Relaxed structures from a DFT study of SiH(CH3)3 adsorbed on Ir(111) precovered with 11.6 F per nm²

They can include metastable forms and reference structures, such as a clean host or a free molecule. Learned potentials proposed many of the starting structures, and made any amorphous part.

A slab (C3F12H10Ir96Si), relaxed in rev-vdW-DF2 with the first 64 atoms held:
122
Lattice="10.9144 0 0 -5.4572 9.4522 0 0 0 30" pbc="T T F"
Ir 1.364 0.788 6
Ir 4.093 0.788 6
Ir 6.822 0.788 6
Ir 9.55 0.788 6
Ir 0 3.151 6
Ir 2.729 3.151 6
Ir 5.457 3.151 6
Ir 8.186 3.151 6
Ir -1.364 5.514 6
Ir 1.364 5.514 6
Ir 4.093 5.514 6
Ir 6.822 5.514 6
Ir -2.729 7.877 6
Ir 0 7.877 6
Ir 2.729 7.877 6
Ir 5.457 7.877 6
Ir 0 0 8.228
Ir 2.729 0 8.228
Ir 5.457 0 8.228
Ir 8.186 0 8.228
Ir -1.364 2.363 8.228
Ir 1.364 2.363 8.228
Ir 4.093 2.363 8.228
Ir 6.822 2.363 8.228
Ir -2.729 4.726 8.228
Ir 0 4.726 8.228
Ir 2.729 4.726 8.228
Ir 5.457 4.726 8.228
Ir -4.093 7.089 8.228
Ir -1.364 7.089 8.228
Ir 1.364 7.089 8.228
Ir 4.093 7.089 8.228
Ir 0 1.575 10.456
Ir 2.729 1.575 10.456
Ir 5.457 1.575 10.456
Ir 8.186 1.575 10.456
Ir -1.364 3.938 10.456
Ir 1.364 3.938 10.456
Ir 4.093 3.938 10.456
Ir 6.822 3.938 10.456
Ir -2.729 6.301 10.456
Ir 0 6.301 10.456
Ir 2.729 6.301 10.456
Ir 5.457 6.301 10.456
Ir -4.093 8.665 10.456
Ir -1.364 8.665 10.456
Ir 1.364 8.665 10.456
Ir 4.093 8.665 10.456
Ir 1.364 0.788 12.684
Ir 4.093 0.788 12.684
Ir 6.822 0.788 12.684
Ir 9.55 0.788 12.684
Ir 0 3.151 12.684
Ir 2.729 3.151 12.684
Ir 5.457 3.151 12.684
Ir 8.186 3.151 12.684
Ir -1.364 5.514 12.684
Ir 1.364 5.514 12.684
Ir 4.093 5.514 12.684
Ir 6.822 5.514 12.684
Ir -2.729 7.877 12.684
Ir 0 7.877 12.684
Ir 2.729 7.877 12.684
Ir 5.457 7.877 12.684
Ir 6.823 2.344 14.92
Ir 9.556 2.341 14.919
Ir 1.372 2.358 14.947
Ir -2.726 4.733 14.864
Ir 0.023 4.719 14.88
Ir 2.734 4.723 14.949
Ir 5.444 4.738 14.916
Ir -1.362 7.103 14.897
Ir 1.386 7.097 14.929
Ir 6.815 7.096 14.931
Ir -2.728 9.451 14.949
Ir 4.098 2.36 14.95
Ir 4.097 7.09 14.958
Ir -5.455 9.448 14.956
Ir 0.004 9.448 14.95
Ir 2.734 9.447 14.956
Ir -1.385 3.968 17.031
Ir 6.87 3.952 17.032
Ir -0.025 6.275 17.037
Ir -0.011 1.6 17.095
Ir 2.735 1.577 17.095
Ir 5.48 1.588 17.099
Ir 8.193 1.608 17.099
Ir 4.124 3.941 17.095
Ir 1.332 3.955 17.093
Ir -2.695 6.26 17.142
Ir 2.712 6.291 17.104
Ir 5.494 6.277 17.101
Ir -1.356 8.63 17.097
Ir 1.358 8.643 17.106
Ir -4.083 8.652 17.089
Ir 4.097 8.659 17.107
H -2.803 6.463 18.796
F -0.028 1.634 19.001
F 2.739 1.576 18.992
F 5.503 1.613 19.004
F 8.206 1.609 19.017
F 1.323 3.949 19.012
F 4.155 3.943 19.003
F 2.686 6.284 19.01
F 5.503 6.276 19.025
F -1.353 8.622 19.021
F 1.342 8.613 19.013
F -4.102 8.69 18.992
F 4.102 8.656 19.003
H 8.063 3.485 20.045
H -0.199 5.035 20.032
H 6.497 4.371 20.188
H -0.195 6.832 20.194
Si -2.502 5.936 20.43
C 7.537 4.309 20.546
C -0.655 5.895 20.544
H 6.528 7.39 21.127
H -2.838 8.292 21.131
C -3.313 7.326 21.341
H 7.487 4.049 21.62
H -0.401 5.797 21.616
H -3.177 7.086 22.413

A slab (C3F12H10Ir96Si), relaxed in rev-vdW-DF2 with the first 64 atoms held:
122
Lattice="10.9144 0 0 -5.4572 9.4522 0 0 0 30" pbc="T T F"
Ir 1.364 0.788 6
Ir 4.093 0.788 6
Ir 6.822 0.788 6
Ir 9.55 0.788 6
Ir 0 3.151 6
Ir 2.729 3.151 6
Ir 5.457 3.151 6
Ir 8.186 3.151 6
Ir -1.364 5.514 6
Ir 1.364 5.514 6
Ir 4.093 5.514 6
Ir 6.822 5.514 6
Ir -2.729 7.877 6
Ir 0 7.877 6
Ir 2.729 7.877 6
Ir 5.457 7.877 6
Ir 0 0 8.228
Ir 2.729 0 8.228
Ir 5.457 0 8.228
Ir 8.186 0 8.228
Ir -1.364 2.363 8.228
Ir 1.364 2.363 8.228
Ir 4.093 2.363 8.228
Ir 6.822 2.363 8.228
Ir -2.729 4.726 8.228
Ir 0 4.726 8.228
Ir 2.729 4.726 8.228
Ir 5.457 4.726 8.228
Ir -4.093 7.089 8.228
Ir -1.364 7.089 8.228
Ir 1.364 7.089 8.228
Ir 4.093 7.089 8.228
Ir 0 1.575 10.456
Ir 2.729 1.575 10.456
Ir 5.457 1.575 10.456
Ir 8.186 1.575 10.456
Ir -1.364 3.938 10.456
Ir 1.364 3.938 10.456
Ir 4.093 3.938 10.456
Ir 6.822 3.938 10.456
Ir -2.729 6.301 10.456
Ir 0 6.301 10.456
Ir 2.729 6.301 10.456
Ir 5.457 6.301 10.456
Ir -4.093 8.665 10.456
Ir -1.364 8.665 10.456
Ir 1.364 8.665 10.456
Ir 4.093 8.665 10.456
Ir 1.364 0.788 12.684
Ir 4.093 0.788 12.684
Ir 6.822 0.788 12.684
Ir 9.55 0.788 12.684
Ir 0 3.151 12.684
Ir 2.729 3.151 12.684
Ir 5.457 3.151 12.684
Ir 8.186 3.151 12.684
Ir -1.364 5.514 12.684
Ir 1.364 5.514 12.684
Ir 4.093 5.514 12.684
Ir 6.822 5.514 12.684
Ir -2.729 7.877 12.684
Ir 0 7.877 12.684
Ir 2.729 7.877 12.684
Ir 5.457 7.877 12.684
Ir 2.74 0 14.938
Ir 5.462 0.001 14.945
Ir 1.382 2.359 14.913
Ir 4.101 2.363 14.946
Ir 6.821 2.355 14.939
Ir 9.539 2.359 14.904
Ir 0.011 4.721 14.933
Ir 2.738 4.726 14.95
Ir 5.457 4.724 14.949
Ir 8.184 4.727 14.936
Ir -4.085 7.085 14.936
Ir -1.359 7.087 14.936
Ir 1.371 7.091 14.94
Ir 4.099 7.08 14.937
Ir -5.436 9.434 14.878
Ir 2.724 9.446 14.913
Ir -0.003 1.549 17.036
Ir 2.718 1.572 17.088
Ir 5.461 1.573 17.091
Ir 8.198 1.565 17.077
Ir -1.351 3.909 17.076
Ir 1.349 3.9 17.074
Ir 4.094 3.94 17.1
Ir 6.835 3.924 17.079
Ir -2.718 6.298 17.074
Ir 0.002 6.293 17.072
Ir -4.081 8.67 17.078
Ir -1.359 8.664 17.085
Ir 1.379 8.667 17.088
Ir 2.739 6.308 17.165
Ir 5.462 6.301 17.167
Ir 4.116 8.651 17.173
H 10.161 0.322 18.299
F 2.711 1.576 18.992
F 5.457 1.576 18.987
F 8.213 1.571 18.998
F 1.301 3.816 19.004
F -1.34 3.874 18.982
F 4.1 3.912 19.026
F 6.869 3.882 19.001
H 1.958 5.607 18.983
H 6.218 5.675 18.951
F -2.642 6.29 18.985
F -0.079 6.283 18.983
F -1.359 8.664 18.983
F 1.341 8.734 19.014
F -4.075 8.774 19.018
Si 4.07 7.53 19.304
C 2.607 6.331 19.542
C 5.562 6.375 19.547
H 1.84 6.957 20.016
H 6.333 7.003 20.01
H 3.077 5.576 20.191
H 5.142 5.589 20.195
H 3.177 9.377 20.681
C 4.044 8.709 20.751
H 4.969 9.303 20.765
H 3.983 8.114 21.677

A slab (C3F12H10Ir96Si), relaxed in rev-vdW-DF2 with the first 64 atoms held:
122
Lattice="10.9144 0 0 -5.4572 9.4522 0 0 0 30" pbc="T T F"
Ir 1.364 0.788 6
Ir 4.093 0.788 6
Ir 6.822 0.788 6
Ir 9.55 0.788 6
Ir 0 3.151 6
Ir 2.729 3.151 6
Ir 5.457 3.151 6
Ir 8.186 3.151 6
Ir -1.364 5.514 6
Ir 1.364 5.514 6
Ir 4.093 5.514 6
Ir 6.822 5.514 6
Ir -2.729 7.877 6
Ir 0 7.877 6
Ir 2.729 7.877 6
Ir 5.457 7.877 6
Ir 0 0 8.228
Ir 2.729 0 8.228
Ir 5.457 0 8.228
Ir 8.186 0 8.228
Ir -1.364 2.363 8.228
Ir 1.364 2.363 8.228
Ir 4.093 2.363 8.228
Ir 6.822 2.363 8.228
Ir -2.729 4.726 8.228
Ir 0 4.726 8.228
Ir 2.729 4.726 8.228
Ir 5.457 4.726 8.228
Ir -4.093 7.089 8.228
Ir -1.364 7.089 8.228
Ir 1.364 7.089 8.228
Ir 4.093 7.089 8.228
Ir 0 1.575 10.456
Ir 2.729 1.575 10.456
Ir 5.457 1.575 10.456
Ir 8.186 1.575 10.456
Ir -1.364 3.938 10.456
Ir 1.364 3.938 10.456
Ir 4.093 3.938 10.456
Ir 6.822 3.938 10.456
Ir -2.729 6.301 10.456
Ir 0 6.301 10.456
Ir 2.729 6.301 10.456
Ir 5.457 6.301 10.456
Ir -4.093 8.665 10.456
Ir -1.364 8.665 10.456
Ir 1.364 8.665 10.456
Ir 4.093 8.665 10.456
Ir 1.364 0.788 12.684
Ir 4.093 0.788 12.684
Ir 6.822 0.788 12.684
Ir 9.55 0.788 12.684
Ir 0 3.151 12.684
Ir 2.729 3.151 12.684
Ir 5.457 3.151 12.684
Ir 8.186 3.151 12.684
Ir -1.364 5.514 12.684
Ir 1.364 5.514 12.684
Ir 4.093 5.514 12.684
Ir 6.822 5.514 12.684
Ir -2.729 7.877 12.684
Ir 0 7.877 12.684
Ir 2.729 7.877 12.684
Ir 5.457 7.877 12.684
Ir 2.745 0.008 14.913
Ir 10.906 0.003 14.925
Ir 6.829 2.342 14.926
Ir -1.36 2.358 14.948
Ir 4.1 2.362 14.949
Ir -2.71 4.718 14.896
Ir 0.007 4.707 14.914
Ir 2.729 4.723 14.949
Ir 5.449 4.726 14.913
Ir -1.362 7.1 14.894
Ir 1.384 7.096 14.927
Ir 4.096 7.088 14.949
Ir 6.815 7.077 14.894
Ir 0.011 9.449 14.949
Ir 1.373 2.358 14.95
Ir 2.734 9.448 14.956
Ir 6.84 3.953 17.033
Ir -0.018 6.299 17.031
Ir -4.073 8.638 17.031
Ir 0.019 1.552 17.099
Ir 2.731 1.553 17.1
Ir 5.475 1.587 17.104
Ir 8.188 1.59 17.102
Ir 4.12 3.94 17.094
Ir -1.376 3.96 17.093
Ir 1.352 3.95 17.097
Ir -2.72 6.3 17.129
Ir 2.715 6.298 17.099
Ir 5.496 6.293 17.091
Ir -1.371 8.635 17.087
Ir 1.36 8.645 17.108
Ir 4.125 8.654 17.103
H -2.71 6.292 18.8
F 0.035 1.528 19.004
F 2.723 1.521 19.007
F 5.495 1.613 19.008
F 8.179 1.614 19.01
F 4.147 3.943 19.003
F -1.367 3.951 19.022
F 1.338 3.971 19.005
F 2.691 6.294 19.004
F 5.491 6.296 19.021
F -1.363 8.638 19.018
F 1.346 8.614 19.015
F 4.156 8.651 19.011
H 7.813 3.835 20.571
H 6.254 4.738 20.576
H -0.398 5.388 20.588
Si -2.717 6.296 20.568
H -0.392 7.19 20.562
H 6.26 7.863 20.557
H -3.09 8.758 20.578
C 7.288 4.724 20.944
C -0.901 6.296 20.945
C -3.625 7.87 20.94
H 7.251 4.653 22.048
H -0.822 6.313 22.049
H -3.68 7.935 22.043

A slab (C3F12H10Ir96Si), relaxed in rev-vdW-DF2 with the first 64 atoms held:
122
Lattice="10.9144 0 0 -5.4572 9.4522 0 0 0 30" pbc="T T F"
Ir 1.364 0.788 6
Ir 4.093 0.788 6
Ir 6.822 0.788 6
Ir 9.55 0.788 6
Ir 0 3.151 6
Ir 2.729 3.151 6
Ir 5.457 3.151 6
Ir 8.186 3.151 6
Ir -1.364 5.514 6
Ir 1.364 5.514 6
Ir 4.093 5.514 6
Ir 6.822 5.514 6
Ir -2.729 7.877 6
Ir 0 7.877 6
Ir 2.729 7.877 6
Ir 5.457 7.877 6
Ir 0 0 8.228
Ir 2.729 0 8.228
Ir 5.457 0 8.228
Ir 8.186 0 8.228
Ir -1.364 2.363 8.228
Ir 1.364 2.363 8.228
Ir 4.093 2.363 8.228
Ir 6.822 2.363 8.228
Ir -2.729 4.726 8.228
Ir 0 4.726 8.228
Ir 2.729 4.726 8.228
Ir 5.457 4.726 8.228
Ir -4.093 7.089 8.228
Ir -1.364 7.089 8.228
Ir 1.364 7.089 8.228
Ir 4.093 7.089 8.228
Ir 0 1.575 10.456
Ir 2.729 1.575 10.456
Ir 5.457 1.575 10.456
Ir 8.186 1.575 10.456
Ir -1.364 3.938 10.456
Ir 1.364 3.938 10.456
Ir 4.093 3.938 10.456
Ir 6.822 3.938 10.456
Ir -2.729 6.301 10.456
Ir 0 6.301 10.456
Ir 2.729 6.301 10.456
Ir 5.457 6.301 10.456
Ir -4.093 8.665 10.456
Ir -1.364 8.665 10.456
Ir 1.364 8.665 10.456
Ir 4.093 8.665 10.456
Ir 1.364 0.788 12.684
Ir 4.093 0.788 12.684
Ir 6.822 0.788 12.684
Ir 9.55 0.788 12.684
Ir 0 3.151 12.684
Ir 2.729 3.151 12.684
Ir 5.457 3.151 12.684
Ir 8.186 3.151 12.684
Ir -1.364 5.514 12.684
Ir 1.364 5.514 12.684
Ir 4.093 5.514 12.684
Ir 6.822 5.514 12.684
Ir -2.729 7.877 12.684
Ir 0 7.877 12.684
Ir 2.729 7.877 12.684
Ir 5.457 7.877 12.684
Ir 5.451 0.004 14.913
Ir 8.198 0.007 14.873
Ir -1.339 2.363 14.924
Ir 6.817 2.371 14.924
Ir -2.72 4.721 14.943
Ir 0.011 4.702 14.914
Ir 2.742 4.713 14.948
Ir -1.374 7.092 14.912
Ir 1.39 7.071 14.881
Ir 4.108 7.077 14.929
Ir 6.817 7.089 14.949
Ir -5.445 9.45 14.94
Ir 1.381 2.354 14.955
Ir 4.095 2.359 14.953
Ir 5.463 4.728 14.953
Ir -2.728 9.45 14.953
Ir 0.028 6.318 17.026
Ir 1.381 8.647 17.034
Ir 5.496 1.542 17.096
Ir 8.19 1.546 17.063
Ir -0.007 1.559 17.1
Ir 2.744 1.564 17.103
Ir -1.345 3.941 17.089
Ir 4.105 3.93 17.098
Ir 6.843 3.922 17.092
Ir 1.364 3.954 17.099
Ir -2.698 6.301 17.089
Ir 2.716 6.317 17.093
Ir 5.453 6.313 17.097
Ir -1.318 8.639 17.092
Ir -4.101 8.659 17.099
Ir 4.04 8.68 17.14
H 4.1 8.581 18.81
F 0.045 1.54 19.02
F 5.535 1.508 19.021
F 2.757 1.559 18.999
F 4.117 3.919 18.995
F 6.847 3.928 19.001
F -1.304 4.004 19.003
F 1.356 3.974 19.006
F -2.668 6.301 18.994
F 2.765 6.269 19.019
F 5.461 6.307 19.006
F -1.293 8.605 19.013
F -4.084 8.654 19.006
H 8.104 1.921 19.096
H 0.815 8.483 19.686
C 8.39 1.515 20.111
Si 3.201 9.129 20.2
H 9.257 2.113 20.407
C 1.567 8.299 20.472
H 7.492 1.775 20.695
H 1.636 7.224 20.663
H 5.531 9.089 21.03
H 4.772 7.47 21.14
C 4.604 8.549 21.264
H 1.158 8.812 21.365
H 4.315 8.752 22.311

A slab (C3F12H10Ir96Si), relaxed in rev-vdW-DF2 with the first 64 atoms held:
122
Lattice="10.9144 0 0 -5.4572 9.4522 0 0 0 30" pbc="T T F"
Ir 1.364 0.788 6
Ir 4.093 0.788 6
Ir 6.822 0.788 6
Ir 9.55 0.788 6
Ir 0 3.151 6
Ir 2.729 3.151 6
Ir 5.457 3.151 6
Ir 8.186 3.151 6
Ir -1.364 5.514 6
Ir 1.364 5.514 6
Ir 4.093 5.514 6
Ir 6.822 5.514 6
Ir -2.729 7.877 6
Ir 0 7.877 6
Ir 2.729 7.877 6
Ir 5.457 7.877 6
Ir 0 0 8.228
Ir 2.729 0 8.228
Ir 5.457 0 8.228
Ir 8.186 0 8.228
Ir -1.364 2.363 8.228
Ir 1.364 2.363 8.228
Ir 4.093 2.363 8.228
Ir 6.822 2.363 8.228
Ir -2.729 4.726 8.228
Ir 0 4.726 8.228
Ir 2.729 4.726 8.228
Ir 5.457 4.726 8.228
Ir -4.093 7.089 8.228
Ir -1.364 7.089 8.228
Ir 1.364 7.089 8.228
Ir 4.093 7.089 8.228
Ir 0 1.575 10.456
Ir 2.729 1.575 10.456
Ir 5.457 1.575 10.456
Ir 8.186 1.575 10.456
Ir -1.364 3.938 10.456
Ir 1.364 3.938 10.456
Ir 4.093 3.938 10.456
Ir 6.822 3.938 10.456
Ir -2.729 6.301 10.456
Ir 0 6.301 10.456
Ir 2.729 6.301 10.456
Ir 5.457 6.301 10.456
Ir -4.093 8.665 10.456
Ir -1.364 8.665 10.456
Ir 1.364 8.665 10.456
Ir 4.093 8.665 10.456
Ir 1.364 0.788 12.684
Ir 4.093 0.788 12.684
Ir 6.822 0.788 12.684
Ir 9.55 0.788 12.684
Ir 0 3.151 12.684
Ir 2.729 3.151 12.684
Ir 5.457 3.151 12.684
Ir 8.186 3.151 12.684
Ir -1.364 5.514 12.684
Ir 1.364 5.514 12.684
Ir 4.093 5.514 12.684
Ir 6.822 5.514 12.684
Ir -2.729 7.877 12.684
Ir 0 7.877 12.684
Ir 2.729 7.877 12.684
Ir 5.457 7.877 12.684
Ir -2.725 9.45 14.842
Ir 5.484 0.006 14.912
Ir 10.896 -0.001 14.9
Ir 1.355 2.377 14.903
Ir 4.115 2.376 14.917
Ir 2.737 4.724 14.949
Ir -1.356 7.062 14.913
Ir 1.369 7.085 14.948
Ir 4.098 7.083 14.949
Ir 6.823 7.062 14.917
Ir 8.193 -0.001 14.95
Ir 6.829 2.364 14.958
Ir 9.548 2.364 14.95
Ir -2.723 4.716 14.96
Ir 0.003 4.719 14.951
Ir 5.464 4.722 14.956
Ir 2.729 1.526 17.029
Ir -4.048 8.685 17.026
Ir -1.409 8.69 17.028
Ir 0.06 1.54 17.133
Ir 5.425 1.549 17.104
Ir 8.195 1.565 17.101
Ir -1.345 3.924 17.106
Ir 1.382 3.909 17.094
Ir 4.092 3.911 17.1
Ir 6.831 3.933 17.109
Ir -2.72 6.339 17.105
Ir -0.013 6.318 17.092
Ir 2.735 6.299 17.093
Ir 5.481 6.316 17.1
Ir 1.342 8.666 17.092
Ir 4.128 8.667 17.091
F 5.352 1.5 19.021
F 8.158 1.561 19.032
F -1.342 3.928 19.019
F 4.085 3.884 19.007
F 6.834 3.934 19.007
F 1.428 3.965 19.031
F -0.021 6.338 18.997
F 2.738 6.302 18.99
F 5.5 6.342 19.007
F -2.714 6.423 19.022
F 4.113 8.62 19.015
F 1.323 8.662 18.998
C 0.148 1.431 19.311
H 9.952 1.417 19.381
H 0.659 0.49 19.549
H 0.71 2.371 19.46
H 8.636 0.32 21.33
Si -0.275 1.766 21.35
H -0.972 3.073 21.36
H 2.029 2.648 21.602
H 4.643 8.819 21.684
C 9.595 0.326 21.867
H 1.984 0.884 21.902
C 1.446 1.831 22.052
H 9.393 0.414 22.948
H 1.379 2.015 23.136
